Relaxed crystal structures

Mn4O7 (P-1), relaxed in r2SCAN:
{"group": "P-1", "cell": {"a": 5.497, "b": 6.452, "c": 7.375, "alpha": 65.63, "beta": 67.42, "gamma": 76.53}, "sites": [["Mn", "2i", 0.1843, 0.0947, 0.2635], ["Mn", "2i", 0.1724, 0.0814, 0.777], ["Mn", "2i", 0.2851, 0.6194, 0.6105], ["Mn", "2i", 0.2888, 0.6379, 0.0755], ["O", "2i", 0.018, 0.1852, 0.007], ["O", "2i", 0.0872, 0.3925, 0.2668], ["O", "2i", 0.1559, 0.7928, 0.2747], ["O", "2i", 0.1982, 0.9352, 0.5861], ["O", "2i", 0.3632, 0.3284, 0.5876], ["O", "2i", 0.4033, 0.5032, 0.8727], ["O", "2i", 0.4523, 0.9046, 0.864]]}
